Relaxed surfaces of NaZn3Ni8Sr6Ir2Si2 (P-3m1)

Miller indices refer to the conventional cell with roughly a = 4.1 Å, c = 32.7 Å. A slab's termination, or an adsorbate's site, needn't be the most stable one. Unless it was free, the lattice is the bulk crystal's, which may come from another functional.

A (0001) slab (2 Ir, 1 Na, 8 Ni, 2 Si, 6 Sr and 3 Zn atoms), relaxed in r2SCAN+rVV10 with the first 16 atoms held:
22
Lattice="4.1156 0 0 -2.0578 3.5642 0 0 0 44.7379" pbc="T T F"
Sr 0 0 12.875
Ni 2.058 1.188 15.19
Zn 0 2.376 15.457
Ni 0 0 15.737
Sr 2.058 1.188 18.041
Ni 0 2.376 20.333
Zn 0 0 20.616
Ni 2.058 1.188 20.898
Sr 0 2.376 23.19
Ni 0 0 25.494
Zn 2.058 1.188 25.774
Ni 0 2.376 26.041
Sr 0 0 28.356
Ni 2.058 1.188 30.55
Si 0 2.376 31.04
Ir 0 0 31.464
Sr 0 2.376 7.748
Ir 0 0 9.748
Si 2.058 1.188 10.202
Ni 0 2.376 10.703
Sr 2.058 1.188 33.509
Na 0 0 36.832

A (11-20) slab (10 Ir, 5 Na, 40 Ni, 10 Si, 30 Sr and 15 Zn atoms), relaxed in r2SCAN+rVV10:
110
Lattice="7.1284 0 0 0 32.8448 0 0 0 23.6312" pbc="T T F"
Sr 6.971 8.754 7.361
Sr 4.712 13.863 7.403
Sr 2.417 18.982 7.403
Sr 0.157 24.091 7.361
Sr 2.285 3.804 7.456
Sr 4.844 29.041 7.456
Zn 2.309 11.275 7.643
Zn 0 16.422 7.638
Zn 4.82 21.57 7.643
Ir 7.101 5.848 7.782
Ni 2.39 6.558 7.786
Ni 4.714 11.096 7.802
Ni 7.034 11.53 7.804
Ni 2.405 16.207 7.8
Ni 4.724 16.637 7.8
Ni 0.095 21.315 7.804
Ni 2.414 21.749 7.802
Ni 4.738 26.287 7.786
Ir 0.027 26.997 7.782
Si 4.723 6.153 7.882
Si 2.405 26.692 7.882
Na 0 0 8.213
Sr 5.956 3.615 9.623
Sr 1.152 13.861 9.62
Sr 5.976 18.984 9.62
Sr 1.172 29.23 9.623
Sr 3.484 8.734 9.676
Ni 1.135 11.008 9.738
Ni 3.483 11.606 9.734
Ni 5.954 16.125 9.733
Ni 1.175 16.72 9.733
Ni 3.646 21.239 9.734
Ni 5.994 21.837 9.738
Sr 3.645 24.111 9.676
Na 3.564 0 9.799
Ir 3.499 5.546 9.824
Si 1.147 6.077 9.763
Zn 5.874 11.284 9.812
Zn 3.564 16.422 9.811
Zn 1.254 21.56 9.812
Si 5.982 26.767 9.763
Ir 3.629 27.298 9.824
Ni 5.873 6.585 9.862
Ni 1.255 26.26 9.862
Na 0 0 11.816
Sr 2.368 3.43 11.816
Ir 0.046 5.56 11.816
Si 4.775 5.916 11.816
Ni 2.348 6.556 11.816
Sr 7.059 8.713 11.816
Ni 4.659 11.037 11.816
Zn 2.31 11.314 11.816
Ni 7.086 11.562 11.816
Sr 4.722 13.864 11.816
Ni 2.35 16.15 11.816
Zn 0 16.422 11.816
Ni 4.778 16.695 11.816
Sr 2.406 18.981 11.816
Ni 0.043 21.282 11.816
Zn 4.819 21.531 11.816
Ni 2.47 21.807 11.816
Sr 0.07 24.132 11.816
Ni 4.781 26.288 11.816
Si 2.353 26.929 11.816
Ir 7.083 27.284 11.816
Sr 4.76 29.414 11.816
Na 3.564 0 13.832
Ir 3.499 5.546 13.807
Ni 5.873 6.585 13.77
Zn 5.874 11.284 13.819
Zn 3.564 16.422 13.82
Zn 1.254 21.56 13.819
Ni 1.255 26.26 13.77
Ir 3.629 27.298 13.807
Si 1.147 6.077 13.868
Ni 1.135 11.008 13.893
Ni 3.483 11.606 13.897
Ni 5.954 16.125 13.898
Ni 1.175 16.72 13.898
Ni 3.646 21.239 13.897
Ni 5.994 21.837 13.893
Si 5.982 26.767 13.868
Sr 5.956 3.615 14.008
Sr 3.484 8.734 13.956
Sr 1.152 13.861 14.011
Sr 5.976 18.984 14.011
Sr 3.645 24.111 13.956
Sr 1.172 29.23 14.008
Na 0 0 15.418
Si 4.723 6.153 15.75
Si 2.405 26.692 15.75
Ir 7.101 5.848 15.849
Ni 2.39 6.558 15.845
Ni 4.714 11.096 15.829
Ni 7.034 11.53 15.827
Ni 2.405 16.207 15.831
Ni 4.724 16.637 15.831
Ni 0.095 21.315 15.827
Ni 2.414 21.749 15.829
Ni 4.738 26.287 15.845
Ir 0.027 26.997 15.849
Zn 2.309 11.275 15.988
Zn 0 16.422 15.994
Zn 4.82 21.57 15.988
Sr 2.285 3.804 16.175
Sr 4.712 13.863 16.229
Sr 2.417 18.982 16.229
Sr 4.844 29.041 16.175
Sr 6.971 8.754 16.27
Sr 0.157 24.091 16.27

A (11-22) slab (10 Ir, 5 Na, 40 Ni, 10 Si, 30 Sr and 15 Zn atoms), relaxed in r2SCAN+rVV10 with the first 48 atoms held:
110
Lattice="7.1284 0 0 0 33.1016 0 0 0 26.779" pbc="T T F"
Ni 5.94 15.759 11.313
Zn 3.564 16.039 11.348
Na 0 32.59 11.348
Ni 1.188 16.319 11.383
Sr 5.94 18.593 11.668
Sr 2.376 2.968 11.784
Ir 0 5.019 12.041
Ni 3.564 20.88 11.954
Zn 1.188 21.157 11.989
Ni 5.94 21.422 12.022
Si 4.752 5.439 12.093
Ni 2.376 5.926 12.154
Sr 3.564 23.72 12.31
Sr 0 8.103 12.427
Ni 1.188 25.897 12.583
Si 5.94 26.383 12.644
Ni 4.752 10.4 12.715
Zn 2.376 10.665 12.748
Ir 3.564 26.803 12.696
Ni 0 10.943 12.783
Sr 1.188 28.854 12.953
Sr 4.752 13.229 13.069
Ni 2.376 15.503 13.354
Zn 0 15.783 13.389
Ni 4.752 16.063 13.425
Na 3.564 32.334 13.389
Sr 2.376 18.337 13.71
Sr 5.94 2.712 13.826
Ni 0 20.624 13.996
Zn 4.752 20.901 14.031
Ir 3.564 4.763 14.082
Si 1.188 5.183 14.135
Ni 2.376 21.167 14.064
Ni 5.94 5.67 14.196
Sr 0 23.464 14.352
Sr 3.564 7.847 14.469
Ni 4.752 25.641 14.625
Si 2.376 26.127 14.686
Ir 0 26.548 14.738
Ni 1.188 10.144 14.757
Zn 5.94 10.409 14.79
Ni 3.564 10.687 14.825
Sr 4.752 28.599 14.995
Sr 1.188 12.973 15.111
Ni 5.94 15.247 15.396
Zn 3.564 15.527 15.431
Na 0 32.078 15.431
Ni 1.188 15.807 15.466
Sr 2.328 3.827 7.496
Sr 7.013 8.729 8.01
Ir 7.127 5.78 8.074
Ni 2.408 6.495 8.145
Si 4.752 6.095 8.177
Zn 2.364 11.198 8.614
Ni 4.769 11.016 8.739
Sr 4.745 13.817 8.7
Ni 7.091 11.43 8.794
Zn 7.126 16.342 9.282
Ni 2.397 16.094 9.352
Ni 4.732 16.537 9.419
Sr 2.387 18.905 9.377
Sr 5.962 3.35 9.607
Na 3.417 32.989 9.652
Zn 4.754 21.445 9.925
Ir 3.522 5.246 10.03
Ni 0.021 21.176 9.996
Sr 0.079 24.013 9.965
Si 1.167 5.742 10.073
Ni 2.356 21.628 10.054
Ni 5.886 6.278 10.213
Sr 3.532 8.42 10.285
Ni 4.682 26.176 10.559
Sr 4.773 28.96 10.643
Ni 1.189 10.659 10.656
Zn 5.933 10.924 10.75
Ni 3.545 11.256 10.731
Si 2.326 26.557 10.683
Ir 7.068 26.893 10.681
Sr 1.181 13.513 10.864
Sr 5.948 18.054 15.915
Ni 3.584 20.311 16.048
Zn 1.196 20.642 16.029
Sr 2.355 2.607 16.136
Ir 0.06 4.673 16.098
Si 4.803 5.01 16.096
Ni 5.94 20.907 16.123
Ni 2.447 5.39 16.22
Sr 3.597 23.147 16.494
Ni 1.242 25.289 16.566
Ni 4.773 9.938 16.725
Si 5.962 25.824 16.706
Ir 3.606 26.321 16.749
Sr 7.05 7.553 16.814
Ni 7.107 10.391 16.783
Zn 2.374 10.122 16.854
Na 3.711 31.679 17.127
Sr 1.166 28.217 17.172
Sr 4.741 12.661 17.401
Ni 2.396 15.03 17.36
Ni 4.731 15.473 17.427
Zn 0.002 15.225 17.497
Ni 0.037 20.137 17.985
Ni 2.36 20.55 18.04
Sr 2.384 17.75 18.079
Zn 4.764 20.368 18.165
Ni 4.721 25.072 18.634
Si 2.376 25.472 18.602
Ir 0.001 25.786 18.705
Sr 0.116 22.837 18.768
Sr 4.801 27.739 19.283

A (10-13) slab (8 Ir, 4 Na, 32 Ni, 8 Si, 24 Sr and 12 Zn atoms), relaxed in r2SCAN+rVV10 with the first 47 atoms held:
88
Lattice="4.1156 0 0 2.0578 34.5415 0 0 0 30.892" pbc="T T F"
Ir 4.116 25.931 12.026
Ir 4.116 3.093 12.088
Zn 2.058 14.512 12.057
Zn 4.116 19.785 12.524
Sr 2.058 0.76 12.578
Ni 2.058 8.618 12.637
Sr 4.116 6.049 13.05
Si 2.058 25.161 13.025
Ni 4.116 13.876 13.099
Ni 2.058 3.595 13.5
Sr 2.058 11.329 13.519
Ni 2.058 19.151 13.567
Na 4.116 31.231 13.751
Ni 4.116 8.77 13.936
Sr 4.116 16.592 13.983
Ni 4.116 24.327 14.003
Ni 2.058 14.045 14.404
Si 4.116 2.761 14.478
Sr 2.058 21.873 14.453
Ni 4.116 19.304 14.866
Sr 4.116 27.161 14.925
Zn 2.058 8.136 14.979
Zn 4.116 13.409 15.446
Ir 2.058 24.828 15.415
Ir 2.058 1.99 15.477
Zn 2.058 18.682 15.913
Ni 4.116 7.515 16.026
Sr 2.058 34.198 15.967
Sr 2.058 4.945 16.439
Si 4.116 24.058 16.414
Ni 2.058 12.773 16.488
Ni 4.116 2.491 16.889
Sr 4.116 10.226 16.909
Ni 4.116 18.048 16.956
Na 2.058 30.128 17.141
Ni 2.058 7.667 17.325
Sr 2.058 15.489 17.373
Ni 2.058 23.224 17.392
Ni 4.116 12.942 17.793
Sr 4.116 20.77 17.842
Si 2.058 1.657 17.867
Ni 2.058 18.2 18.255
Sr 2.058 26.058 18.314
Zn 4.116 7.033 18.368
Zn 2.058 12.306 18.835
Ir 4.116 23.725 18.804
Ir 4.116 0.887 18.866
Si 4.116 4.917 7.98
Zn 4.116 15.471 8.654
Ir 2.058 4.224 8.775
Sr 4.116 1.945 9.066
Zn 2.058 20.774 9.132
Sr 2.058 7.255 9.381
Ni 4.116 9.732 9.394
Ni 2.058 15 9.749
Sr 4.116 12.46 9.965
Ni 4.116 20.298 10.222
Ni 4.116 4.781 10.258
Sr 2.058 17.745 10.437
Ni 2.058 9.876 10.482
Na 2.058 32.371 10.629
Ni 2.058 25.464 10.791
Sr 4.116 23.042 10.92
Ni 4.116 15.156 11
Si 2.058 3.916 11.126
Sr 2.058 28.222 11.445
Ni 2.058 20.447 11.476
Zn 4.116 9.232 11.617
Zn 4.116 17.575 19.273
Ni 2.058 6.393 19.424
Sr 4.116 33.141 19.45
Si 2.058 22.899 19.765
Sr 4.116 3.784 19.972
Ni 4.116 11.681 19.969
Ni 2.058 1.361 20.101
Na 4.116 28.987 20.267
Ni 2.058 16.917 20.404
Sr 2.058 9.093 20.47
Ni 4.116 22.028 20.628
Ni 4.116 6.539 20.675
Sr 4.116 14.313 20.967
Ni 2.058 11.85 21.063
Ni 4.116 17.05 21.489
Sr 2.058 19.539 21.503
Zn 2.058 6.053 21.763
Sr 4.116 24.854 21.828
Ir 2.058 22.572 22.114
Si 4.116 21.875 22.905

A (11-21) slab (10 Ir, 5 Na, 40 Ni, 10 Si, 30 Sr and 15 Zn atoms), relaxed in r2SCAN+rVV10 with the first 40 atoms held:
110
Lattice="7.1284 0 0 3.5642 32.9092 0 0 0 25.4496" pbc="T T F"
Ni 3.564 21.13 10.866
Zn 8.317 21.41 10.884
Ni 5.94 21.676 10.901
Sr 3.564 23.987 11.045
Ni 8.317 26.177 11.183
Si 5.94 26.666 11.213
Ir 3.564 27.089 11.24
Sr 8.317 29.152 11.369
Na 3.564 32.652 11.588
Sr 2.376 3.243 11.808
Ir 7.128 5.306 11.937
Si 4.752 5.728 11.963
Ni 2.376 6.218 11.994
Sr 7.128 8.407 12.131
Ni 4.752 10.718 12.276
Zn 2.376 10.985 12.293
Ni 7.128 11.264 12.31
Sr 4.752 13.564 12.454
Ni 2.376 15.851 12.598
Zn 7.128 16.133 12.615
Ni 4.752 16.414 12.633
Sr 2.376 18.702 12.776
Ni 7.128 21.002 12.92
Zn 4.752 21.281 12.938
Ni 2.376 21.548 12.954
Sr 7.128 23.858 13.099
Ni 4.752 26.048 13.236
Si 9.505 26.537 13.267
Ir 7.128 26.96 13.294
Sr 4.752 29.023 13.423
Na 7.128 32.523 13.642
Sr 5.94 3.114 13.861
Ir 3.564 5.177 13.991
Si 1.188 5.6 14.017
Ni 5.94 6.089 14.048
Sr 3.564 8.279 14.185
Ni 1.188 10.589 14.33
Zn 5.94 10.856 14.346
Ni 3.564 11.136 14.364
Sr 8.317 13.435 14.508
Sr 2.319 3.841 7.46
Sr 7.013 8.761 7.681
Ir 7.125 5.823 7.931
Si 4.749 6.138 8.015
Ni 2.407 6.539 7.96
Zn 2.364 11.26 8.134
Sr 4.739 13.874 8.06
Ni 4.769 11.083 8.269
Ni 7.091 11.504 8.299
Sr 2.386 19.01 8.392
Zn 7.128 16.424 8.453
Ni 2.403 16.203 8.589
Ni 4.724 16.626 8.619
Sr 7.21 24.151 8.684
Zn 4.753 21.593 8.803
Ni 7.15 21.325 8.89
Ni 9.484 21.766 8.925
Ni 4.683 26.349 9.143
Sr 4.787 29.126 9.091
Si 9.453 26.738 9.244
Ir 7.071 27.072 9.227
Sr 5.961 3.486 9.608
Ir 3.521 5.399 9.914
Si 1.166 5.9 9.928
Na 6.987 32.841 9.857
Ni 5.884 6.446 10.036
Sr 3.532 8.589 9.975
Ni 1.189 10.854 10.206
Ni 3.545 11.448 10.242
Sr 8.309 13.721 10.237
Zn 5.933 11.117 10.282
Ni 5.952 15.978 10.521
Zn 3.564 16.264 10.606
Ni 8.305 16.574 10.562
Sr 5.94 18.846 10.586
Zn 3.565 16.004 14.623
Ni 5.951 15.687 14.663
Ni 8.305 16.289 14.708
Zn 8.324 21.144 14.947
Sr 5.949 18.54 14.96
Ni 3.583 20.808 14.985
Ni 5.939 21.401 15.025
Ni 8.377 25.799 15.188
Sr 3.604 23.662 15.258
Si 5.963 26.347 15.298
Ir 3.611 26.85 15.317
Na 3.593 32.354 15.458
Sr 8.301 28.746 15.637
Ir 7.186 5.22 16.009
Si 4.8 5.546 15.985
Ni 2.447 5.937 16.084
Sr 2.334 3.154 16.158
Ni 4.773 10.501 16.306
Ni 7.108 10.96 16.336
Zn 2.374 10.693 16.424
Sr 7.051 8.134 16.547
Ni 2.405 15.621 16.602
Ni 4.726 16.06 16.638
Sr 4.741 13.258 16.811
Zn 7.13 15.821 16.766
Ni 7.167 20.734 16.926
Ni 2.36 21.161 16.96
Zn 4.765 20.979 17.094
Na 6.993 32.119 17.143
Sr 2.385 18.373 17.163
Si 9.516 26.095 17.211
Ni 4.725 25.708 17.269
Ir 7.138 26.394 17.295
Sr 7.246 23.471 17.554
Sr 4.841 28.43 17.778

A (11-21) slab (10 Ir, 5 Na, 40 Ni, 10 Si, 30 Sr and 15 Zn atoms), relaxed in r2SCAN+rVV10 with the first 40 atoms held:
110
Lattice="7.1284 0 0 3.5642 32.9092 0 0 0 25.5241" pbc="T T F"
Sr 4.752 29.023 10.901
Na 7.128 32.523 11.12
Sr 5.94 3.114 11.339
Ir 3.564 5.177 11.468
Si 1.188 5.6 11.495
Ni 5.94 6.089 11.526
Sr 3.564 8.279 11.663
Ni 1.188 10.589 11.808
Zn 5.94 10.856 11.824
Ni 3.564 11.136 11.842
Sr 8.317 13.435 11.986
Ni 5.94 15.723 12.129
Zn 3.564 16.004 12.147
Ni 8.317 16.286 12.164
Sr 5.94 18.573 12.308
Ni 3.564 20.873 12.452
Zn 8.317 21.152 12.469
Ni 5.94 21.419 12.486
Sr 3.564 23.73 12.631
Ni 8.317 25.92 12.768
Si 5.94 26.409 12.799
Ir 3.564 26.832 12.825
Sr 8.317 28.894 12.954
Na 3.564 32.395 13.174
Sr 2.376 2.985 13.393
Ir 7.128 5.048 13.522
Si 4.752 5.471 13.549
Ni 2.376 5.96 13.579
Sr 7.128 8.15 13.717
Ni 4.752 10.461 13.861
Zn 2.376 10.727 13.878
Ni 7.128 11.007 13.896
Sr 4.752 13.307 14.04
Ni 2.376 15.594 14.183
Zn 7.128 15.876 14.201
Ni 4.752 16.157 14.218
Sr 2.376 18.445 14.362
Ni 7.128 20.744 14.506
Zn 4.752 21.024 14.523
Ni 2.376 21.29 14.54
Sr 8.375 13.74 7.61
Zn 5.908 11.231 7.675
Ni 8.292 10.983 7.811
Ni 3.506 11.273 7.835
Sr 5.957 18.875 7.914
Zn 3.569 16.313 7.989
Ni 5.972 16.074 8.118
Ni 8.292 16.5 8.15
Sr 3.673 24.013 8.205
Zn 8.327 21.456 8.314
Ni 3.599 21.196 8.443
Ni 5.921 21.618 8.473
Sr 8.403 28.975 8.622
Ni 8.283 26.204 8.724
Si 5.94 26.597 8.839
Ir 3.567 26.907 8.802
Sr 2.34 3.416 9.081
Sr 7.072 8.419 9.214
Ir 7.187 5.428 9.478
Si 4.807 5.765 9.534
Ni 2.45 6.161 9.476
Na 3.555 32.622 9.549
Sr 4.737 13.585 9.744
Ni 4.755 10.772 9.753
Zn 2.362 11.029 9.82
Ni 7.109 11.285 9.781
Ni 2.389 15.857 10.054
Zn 7.13 16.135 10.136
Ni 4.746 16.441 10.095
Sr 2.382 18.731 10.094
Ni 7.146 20.985 10.378
Ni 2.373 21.576 10.42
Zn 4.758 21.289 10.46
Sr 7.155 23.862 10.481
Ni 4.805 25.988 10.785
Si 9.522 26.529 10.759
Ir 7.169 27.027 10.821
Ni 4.807 25.692 14.732
Sr 7.162 23.569 14.775
Si 9.527 26.227 14.835
Ir 7.172 26.732 14.849
Na 7.175 32.278 15.129
Sr 4.74 28.646 15.154
Ni 5.891 5.997 15.534
Ir 3.532 4.904 15.551
Si 1.179 5.427 15.584
Sr 5.965 3.008 15.652
Sr 3.547 8.049 15.747
Ni 1.185 10.277 15.86
Ni 3.513 10.844 15.892
Zn 5.928 10.539 15.96
Ni 5.961 15.49 16.155
Ni 8.295 15.936 16.191
Sr 8.296 13.105 16.332
Zn 3.564 15.714 16.278
Ni 3.585 20.613 16.473
Ni 5.92 21.059 16.517
Zn 8.322 20.864 16.607
Sr 5.945 18.26 16.663
Ni 8.285 25.617 16.81
Si 5.946 26.006 16.753
Ir 3.569 26.308 16.834
Na 3.634 32.212 16.776
Sr 3.666 23.372 17.065
Sr 8.407 28.346 17.291
Si 4.759 5.501 17.512
Ir 7.135 5.21 17.573
Ni 2.426 5.888 17.597
Sr 2.29 3.11 17.821
Sr 7.227 8.118 17.868

A (10-12) slab (6 Ir, 3 Na, 24 Ni, 6 Si, 18 Sr and 9 Zn atoms), relaxed in r2SCAN+rVV10 with the first 28 atoms held:
66
Lattice="4.1156 0 0 0 33.6095 0 0 0 25.9834" pbc="T T F"
Si 0 25.229 11.139
Zn 2.058 19.83 11.183
Zn 2.058 9.244 11.317
Zn 0 14.537 11.25
Na 2.058 31.342 11.25
Si 0 3.845 11.361
Ni 2.058 24.498 12.196
Ni 0 19.304 12.285
Ir 2.058 3.179 12.432
Ni 0 8.731 12.422
Ni 2.058 14.009 12.351
Sr 2.058 27.411 12.828
Sr 0 22.101 12.892
Sr 0 11.517 13.026
Sr 2.058 16.8 12.957
Sr 2.058 6.216 13.091
Sr 0 0.907 13.155
Ni 0 14.309 13.632
Ni 2.058 19.587 13.562
Ir 0 25.139 13.551
Ni 2.058 9.014 13.699
Ni 0 3.82 13.787
Si 2.058 24.473 14.622
Zn 2.058 13.781 14.733
Zn 0 19.074 14.666
Na 0 30.586 14.733
Si 2.058 3.089 14.844
Zn 0 8.488 14.8
Zn 0 20.403 7.711
Si 2.058 4.663 8.153
Na 0 31.959 8.314
Ni 2.058 20.044 8.831
Ni 0 25.235 8.866
Ir 0 4.063 8.995
Ni 0 14.745 8.99
Ni 2.058 9.558 9.068
Sr 0 28.04 9.227
Sr 0 7.099 9.332
Sr 0 17.547 9.314
Sr 2.058 22.854 9.251
Sr 2.058 12.326 9.359
Sr 2.058 1.786 9.487
Ir 2.058 25.822 10.048
Ni 0 9.813 10.145
Ni 2.058 15.047 10.061
Ni 0 20.338 10.074
Ni 2.058 4.692 10.441
Ni 0 23.655 15.557
Ni 0 13.256 15.839
Ni 2.058 18.544 15.846
Ir 0 2.464 15.93
Ni 2.058 7.953 15.902
Sr 0 26.588 16.456
Sr 0 16.043 16.591
Sr 2.058 21.278 16.644
Sr 2.058 0.25 16.701
Sr 0 5.438 16.725
Sr 2.058 10.748 16.661
Ni 0 18.822 16.923
Ir 2.058 24.344 16.994
Ni 2.058 3.042 17.116
Ni 0 8.242 17.148
Ni 2.058 13.549 17.082
Si 0 23.739 17.836
Zn 0 13.2 18.206
Zn 2.058 7.89 18.268

A (10-11) slab (6 Ir, 3 Na, 24 Ni, 6 Si, 18 Sr and 9 Zn atoms), relaxed in r2SCAN+rVV10 with the first 27 atoms held:
66
Lattice="4.1156 0 0 2.0578 33.0376 0 0 0 26.2489" pbc="T T F"
Sr 2.058 2.589 11.141
Ni 2.058 25.562 11.243
Zn 4.116 15.558 11.353
Ni 2.058 5.553 11.462
Sr 2.058 28.526 11.565
Ni 4.116 20.407 11.879
Zn 2.058 10.301 11.977
Sr 4.116 23.253 12.188
Ni 2.058 15.149 12.503
Ir 4.116 26.343 12.523
Si 4.116 4.937 12.59
Sr 2.058 17.988 12.812
Ni 4.116 9.907 13.13
Ni 2.058 20.823 13.119
Na 4.116 31.884 13.124
Sr 4.116 12.742 13.437
Ir 2.058 4.388 13.726
Ni 4.116 15.582 13.745
Si 2.058 25.793 13.659
Sr 2.058 7.477 14.061
Zn 4.116 20.429 14.272
Ni 2.058 10.323 14.37
Sr 4.116 2.205 14.684
Ni 4.116 25.178 14.787
Zn 2.058 15.173 14.896
Ni 4.116 5.168 15.006
Sr 4.116 28.141 15.108
Zn 2.058 15.795 7.841
Ni 4.116 25.95 7.906
Sr 4.116 28.771 7.982
Zn 4.116 10.527 8.465
Ni 2.058 20.786 8.493
Sr 2.058 23.609 8.496
Ni 4.116 15.579 8.994
Ir 2.058 26.643 8.965
Sr 4.116 18.407 9.109
Si 2.058 5.091 9.235
Ni 4.116 21.21 9.506
Ni 2.058 10.301 9.618
Sr 2.058 13.123 9.745
Na 2.058 32.05 9.92
Ir 4.116 4.756 10.171
Ni 2.058 15.985 10.202
Si 4.116 26.114 10.166
Sr 4.116 7.811 10.279
Ni 4.116 10.701 10.824
Zn 2.058 20.862 10.767
Ni 2.058 20.023 15.424
Zn 4.116 9.879 15.482
Sr 2.058 22.911 15.973
Si 2.058 4.624 16.083
Ni 4.116 14.778 16.134
Ir 2.058 25.967 16.079
Na 2.058 31.725 16.335
Sr 4.116 17.579 16.529
Ni 4.116 20.405 16.632
Ni 2.058 9.553 16.745
Si 4.116 25.636 17.015
Sr 2.058 12.353 17.155
Ni 2.058 15.176 17.166
Ir 4.116 4.105 17.288
Sr 4.116 7.145 17.748
Ni 4.116 9.98 17.755
Zn 2.058 20.185 17.785
Sr 2.058 1.98 18.272
Ni 2.058 4.806 18.342

A (10-14) slab (8 Ir, 4 Na, 32 Ni, 8 Si, 24 Sr and 12 Zn atoms), relaxed in r2SCAN+rVV10 with the first 58 atoms held:
88
Lattice="4.1156 0 0 0 35.8056 0 0 0 32.4206" pbc="T T F"
Zn 0 8.441 11.977
Ni 0 14.377 11.963
Sr 2.058 35.711 12.157
Ni 2.058 24.651 12.537
Sr 0 22.165 12.753
Zn 2.058 13.645 12.941
Ni 2.058 19.568 12.921
Na 2.058 31.548 12.941
Ni 2.058 7.722 12.96
Sr 0 5.125 13.128
Ni 2.058 2.64 13.344
Sr 2.058 27.385 13.724
Ni 0 12.913 13.918
Zn 0 18.85 13.905
Ir 0 25.016 13.991
Sr 2.058 10.338 14.096
Si 0 1.717 14.239
Ni 0 7.751 14.268
Ni 2.058 18.12 14.883
Si 2.058 24.154 14.912
Sr 0 15.533 15.056
Ir 2.058 0.855 15.16
Zn 2.058 7.021 15.246
Ni 2.058 12.958 15.233
Sr 0 34.292 15.427
Ni 0 23.232 15.807
Sr 2.058 20.746 16.023
Ni 0 6.303 16.23
Zn 0 12.226 16.21
Ni 0 18.149 16.191
Na 0 30.129 16.21
Sr 2.058 3.706 16.398
Ni 0 1.221 16.614
Sr 0 25.966 16.994
Ni 2.058 11.494 17.188
Zn 2.058 17.431 17.174
Ir 2.058 23.597 17.26
Sr 0 8.919 17.365
Si 2.058 0.298 17.508
Ni 2.058 6.332 17.537
Ni 0 16.701 18.153
Si 0 22.735 18.182
Sr 2.058 14.114 18.325
Ir 0 35.242 18.43
Zn 0 5.602 18.516
Ni 0 11.539 18.502
Sr 2.058 32.873 18.696
Ni 2.058 21.812 19.076
Sr 0 19.327 19.292
Ni 2.058 4.884 19.499
Zn 2.058 10.807 19.48
Ni 2.058 16.73 19.46
Na 2.058 28.71 19.48
Sr 0 2.287 19.667
Ni 2.058 35.607 19.883
Sr 2.058 24.547 20.263
Zn 0 16.012 20.444
Ni 0 10.075 20.457
Si 0 4.517 8.014
Ir 2.058 3.734 8.73
Sr 0 1.43 8.766
Sr 2.058 6.704 9.597
Ni 0 9.196 9.831
Na 0 33.096 9.916
Ni 0 4.106 10.263
Sr 0 11.872 10.638
Zn 2.058 20.163 10.634
Ni 2.058 14.325 10.785
Ni 2.058 9.216 10.93
Si 2.058 3.153 11.026
Sr 2.058 16.997 11.624
Ni 0 19.544 11.653
Ir 0 2.221 11.903
Ir 0 22.269 20.532
Ni 0 4.901 20.767
Sr 2.058 7.448 20.801
Si 2.058 21.318 21.397
Ni 2.058 15.245 21.488
Ni 2.058 10.108 21.73
Zn 2.058 4.284 21.787
Sr 0 12.642 21.757
Ni 0 20.351 22.143
Ni 0 15.282 22.599
Zn 0 9.533 22.769
Sr 2.058 17.725 22.837
Ir 2.058 20.679 23.683
Sr 0 22.917 23.695
Si 0 19.866 24.388

A (10-10) slab (6 Ir, 3 Na, 24 Ni, 6 Si, 18 Sr and 9 Zn atoms), relaxed in r2SCAN+rVV10 with the first 30 atoms held:
66
Lattice="4.1156 0 0 0 32.8448 0 0 0 28.4688" pbc="T T F"
Na 0 0 12.452
Ir 0 5.574 12.452
Sr 0 8.682 12.452
Ni 0 11.544 12.452
Zn 0 16.422 12.452
Ni 0 21.301 12.452
Sr 0 24.163 12.452
Ir 0 27.271 12.452
Sr 2.058 3.507 13.64
Ni 2.058 6.488 13.64
Zn 2.058 11.264 13.64
Ni 2.058 16.14 13.64
Sr 2.058 18.996 13.64
Ni 2.058 21.848 13.64
Si 2.058 26.847 13.64
Si 0 5.997 14.828
Ni 0 10.997 14.828
Sr 0 13.848 14.828
Ni 0 16.705 14.828
Zn 0 21.581 14.828
Ni 0 26.357 14.828
Sr 0 29.338 14.828
Na 2.058 0 16.017
Ir 2.058 5.574 16.017
Sr 2.058 8.682 16.017
Ni 2.058 11.544 16.017
Zn 2.058 16.422 16.017
Ni 2.058 21.301 16.017
Sr 2.058 24.163 16.017
Ir 2.058 27.271 16.017
Sr 0 29.114 7.644
Ni 0 26.308 7.91
Sr 2.058 24.059 8.741
Zn 2.058 16.254 8.935
Ir 2.058 27.118 8.887
Ni 2.058 21.262 9.048
Na 2.058 32.59 9.165
Sr 0 18.982 9.915
Ni 0 21.806 10.008
Zn 0 11.043 10.139
Ni 0 16.159 10.105
Si 0 26.742 10.144
Sr 2.058 13.81 11.11
Sr 2.058 29.283 11.192
Ni 2.058 10.993 11.305
Ni 2.058 16.705 11.261
Zn 2.058 21.62 11.297
Ni 2.058 26.297 11.281
Si 2.058 5.808 11.479
Si 0 27.047 16.985
Ni 0 6.555 17.185
Zn 0 11.243 17.17
Ni 0 21.833 17.167
Sr 0 3.575 17.287
Ni 0 16.195 17.288
Sr 0 19.021 17.39
Si 2.058 6.094 18.328
Ni 2.058 16.718 18.269
Zn 2.058 21.794 18.333
Ni 2.058 11.095 18.457
Sr 2.058 13.917 18.572
Ni 0 11.649 19.411
Ir 0 5.745 19.575
Sr 0 8.846 19.724
Ni 2.058 6.657 20.522
Sr 2.058 3.907 20.922
